Relaxed structures from a DFT study of the reaction H* + H* → H2(g) (recombinative desorption) at neighbouring atoms of two dimers in one row (Si-H and Si-H) on otherwise clean Si(001)-2×1, with one Ga atom in the nearest like top site that isn't bonded to the site

They can include metastable forms and reference structures, such as a clean host or a free molecule. Learned potentials proposed many of the starting structures, and made any amorphous part.

A slab (GaH34Si111, net moment 1 μB), relaxed in r2SCAN+rVV10 with the first 64 atoms held:
146
Lattice="15.3748 0 0 0 15.3748 0 0 0 22.5" pbc="T T F"
H 1.922 0.789 6
H 5.766 0.789 6
H 9.609 0.789 6
H 13.453 0.789 6
H 1.922 3.055 6
H 5.766 3.055 6
H 9.609 3.055 6
H 13.453 3.055 6
H 1.922 4.633 6
H 5.766 4.633 6
H 9.609 4.633 6
H 13.453 4.633 6
H 1.922 6.899 6
H 5.766 6.899 6
H 9.609 6.899 6
H 13.453 6.899 6
H 1.922 8.476 6
H 5.766 8.476 6
H 9.609 8.476 6
H 13.453 8.476 6
H 1.922 10.742 6
H 5.766 10.742 6
H 9.609 10.742 6
H 13.453 10.742 6
H 1.922 12.32 6
H 5.766 12.32 6
H 9.609 12.32 6
H 13.453 12.32 6
H 1.922 14.586 6
H 5.766 14.586 6
H 9.609 14.586 6
H 13.453 14.586 6
Si 1.922 1.922 6.968
Si 5.766 1.922 6.968
Si 9.609 1.922 6.968
Si 13.453 1.922 6.968
Si 1.922 5.766 6.968
Si 5.766 5.766 6.968
Si 9.609 5.766 6.968
Si 13.453 5.766 6.968
Si 1.922 9.609 6.968
Si 5.766 9.609 6.968
Si 9.609 9.609 6.968
Si 13.453 9.609 6.968
Si 1.922 13.453 6.968
Si 5.766 13.453 6.968
Si 9.609 13.453 6.968
Si 13.453 13.453 6.968
Si 0 1.922 8.327
Si 3.844 1.922 8.327
Si 7.687 1.922 8.327
Si 11.531 1.922 8.327
Si 0 5.766 8.327
Si 3.844 5.766 8.327
Si 7.687 5.766 8.327
Si 11.531 5.766 8.327
Si 0 9.609 8.327
Si 3.844 9.609 8.327
Si 7.687 9.609 8.327
Si 11.531 9.609 8.327
Si 0 13.453 8.327
Si 3.844 13.453 8.327
Si 7.687 13.453 8.327
Si 11.531 13.453 8.327
Si 7.673 0.001 9.688
Si 11.576 0.001 9.695
Si 3.87 3.843 9.688
Si 7.644 3.846 9.694
Si 11.547 3.845 9.693
Si 15.318 3.842 9.676
Si 3.895 7.69 9.67
Si 7.67 7.686 9.689
Si 11.572 7.686 9.695
Si 15.355 7.689 9.68
Si 3.865 11.531 9.685
Si 7.637 11.529 9.685
Si 11.558 11.531 9.68
Si 15.319 11.533 9.676
Si 3.892 15.371 9.667
Si 15.352 15.373 9.681
Si 1.896 3.842 10.937
Si 1.948 7.689 10.935
Si 1.895 11.531 10.939
Si 9.598 11.521 10.942
Si 1.946 15.373 10.934
Si 9.624 0.013 10.982
Si 9.592 3.856 10.98
Si 9.621 7.681 10.983
Si 5.752 3.846 11.145
Si 13.439 3.837 11.131
Si 5.773 7.696 11.116
Si 13.478 7.692 11.129
Si 5.745 11.528 11.137
Si 13.44 11.539 11.129
Si 5.773 15.365 11.106
Si 13.478 15.37 11.136
Si 1.921 1.919 12.26
Si 9.632 1.943 12.323
Si 1.923 5.766 12.259
Si 9.599 5.766 12.333
Si 1.927 9.608 12.264
Si 9.611 9.615 12.284
Si 9.639 13.435 12.27
Si 1.923 13.454 12.264
Si 5.736 1.892 12.514
Si 13.464 1.912 12.538
Si 5.745 5.789 12.527
Si 13.481 5.769 12.521
Si 5.761 9.606 12.54
Si 13.476 9.617 12.526
Si 5.749 13.46 12.528
Si 13.456 13.451 12.547
Si 3.732 1.805 13.793
Si 7.723 1.877 13.8
Si 11.464 1.866 13.816
Si 0.11 2.024 13.793
Si 0.114 5.656 13.793
Si 11.484 5.748 13.79
Si 3.733 5.881 13.793
Si 7.731 5.85 13.808
Si 3.74 9.5 13.798
Si 7.796 9.628 13.773
Si 11.455 9.617 13.764
Si 0.113 9.719 13.797
Si 0.108 13.345 13.798
Si 7.782 13.39 13.762
Si 11.428 13.507 13.794
Si 3.736 13.565 13.8
Si 2.864 3.844 14.523
Si 0.991 7.687 14.531
Si 2.858 11.531 14.53
Si 8.78 15.336 14.511
Si 0.995 15.372 14.534
Ga 8.616 3.863 14.729
Si 10.819 7.688 14.918
Si 10.835 11.546 14.93
Si 11.002 3.82 15.016
Si 8.422 7.736 14.999
Si 8.442 11.518 15.002
Si 0.641 3.84 15.246
Si 10.981 15.367 15.205
Si 3.219 0 15.265
Si 3.214 7.689 15.26
Si 0.636 11.532 15.256
H 7.914 7.748 16.401
H 7.894 11.543 16.388

A slab (GaH32Si111, net moment 1 μB), relaxed in r2SCAN+rVV10 with the first 64 atoms held:
144
Lattice="15.3748 0 0 0 15.3748 0 0 0 22.5" pbc="T T F"
H 1.922 0.789 6
H 5.766 0.789 6
H 9.609 0.789 6
H 13.453 0.789 6
H 1.922 3.055 6
H 5.766 3.055 6
H 9.609 3.055 6
H 13.453 3.055 6
H 1.922 4.633 6
H 5.766 4.633 6
H 9.609 4.633 6
H 13.453 4.633 6
H 1.922 6.899 6
H 5.766 6.899 6
H 9.609 6.899 6
H 13.453 6.899 6
H 1.922 8.476 6
H 5.766 8.476 6
H 9.609 8.476 6
H 13.453 8.476 6
H 1.922 10.742 6
H 5.766 10.742 6
H 9.609 10.742 6
H 13.453 10.742 6
H 1.922 12.32 6
H 5.766 12.32 6
H 9.609 12.32 6
H 13.453 12.32 6
H 1.922 14.586 6
H 5.766 14.586 6
H 9.609 14.586 6
H 13.453 14.586 6
Si 1.922 1.922 6.968
Si 5.766 1.922 6.968
Si 9.609 1.922 6.968
Si 13.453 1.922 6.968
Si 1.922 5.766 6.968
Si 5.766 5.766 6.968
Si 9.609 5.766 6.968
Si 13.453 5.766 6.968
Si 1.922 9.609 6.968
Si 5.766 9.609 6.968
Si 9.609 9.609 6.968
Si 13.453 9.609 6.968
Si 1.922 13.453 6.968
Si 5.766 13.453 6.968
Si 9.609 13.453 6.968
Si 13.453 13.453 6.968
Si 0 1.922 8.327
Si 3.844 1.922 8.327
Si 7.687 1.922 8.327
Si 11.531 1.922 8.327
Si 0 5.766 8.327
Si 3.844 5.766 8.327
Si 7.687 5.766 8.327
Si 11.531 5.766 8.327
Si 0 9.609 8.327
Si 3.844 9.609 8.327
Si 7.687 9.609 8.327
Si 11.531 9.609 8.327
Si 0 13.453 8.327
Si 3.844 13.453 8.327
Si 7.687 13.453 8.327
Si 11.531 13.453 8.327
Si 7.672 0.003 9.683
Si 11.581 0.003 9.688
Si 3.87 3.843 9.688
Si 7.645 3.845 9.692
Si 11.552 3.843 9.687
Si 15.319 3.842 9.675
Si 3.895 7.691 9.672
Si 7.672 7.685 9.691
Si 11.567 7.685 9.699
Si 15.351 7.689 9.681
Si 3.864 11.531 9.687
Si 7.639 11.53 9.687
Si 11.553 11.532 9.683
Si 15.316 11.533 9.678
Si 3.891 15.371 9.667
Si 15.353 15.373 9.68
Si 1.896 3.843 10.937
Si 1.946 7.69 10.935
Si 1.893 11.532 10.94
Si 1.946 15.373 10.935
Si 9.627 0.018 10.963
Si 9.598 3.849 10.968
Si 9.616 7.677 10.993
Si 9.595 11.528 10.954
Si 5.753 3.843 11.143
Si 13.441 3.835 11.13
Si 5.775 7.695 11.119
Si 13.474 7.692 11.133
Si 5.747 11.529 11.14
Si 13.435 11.54 11.134
Si 5.773 15.365 11.104
Si 13.48 15.37 11.134
Si 1.922 1.92 12.261
Si 9.641 1.94 12.309
Si 9.603 5.748 12.331
Si 1.921 5.767 12.259
Si 1.924 9.609 12.265
Si 9.613 9.616 12.297
Si 1.921 13.455 12.266
Si 9.644 13.456 12.267
Si 5.737 1.891 12.513
Si 13.463 1.911 12.537
Si 5.737 5.785 12.528
Si 13.483 5.765 12.523
Si 5.749 9.605 12.545
Si 13.476 9.617 12.535
Si 5.745 13.462 12.531
Si 13.453 13.456 12.551
Si 3.733 1.803 13.795
Si 7.733 1.869 13.783
Si 11.463 1.855 13.812
Si 0.109 2.023 13.792
Si 0.114 5.655 13.795
Si 11.486 5.718 13.791
Si 7.724 5.813 13.808
Si 3.728 5.881 13.795
Si 3.731 9.498 13.804
Si 7.776 9.633 13.789
Si 11.455 9.622 13.778
Si 0.114 9.719 13.802
Si 0.106 13.346 13.801
Si 7.778 13.416 13.767
Si 11.426 13.546 13.799
Si 3.732 13.565 13.803
Si 2.861 3.841 14.522
Si 0.99 7.686 14.533
Si 2.856 11.532 14.535
Si 8.797 15.344 14.518
Si 0.994 15.373 14.534
Ga 8.628 3.84 14.736
Si 8.478 7.714 14.879
Si 10.801 7.672 14.871
Si 8.486 11.536 14.917
Si 10.813 11.569 14.886
Si 11.013 3.801 15.028
Si 11 0.006 15.247
Si 0.639 3.837 15.248
Si 3.218 0 15.269
Si 3.211 7.686 15.266
Si 0.633 11.534 15.26
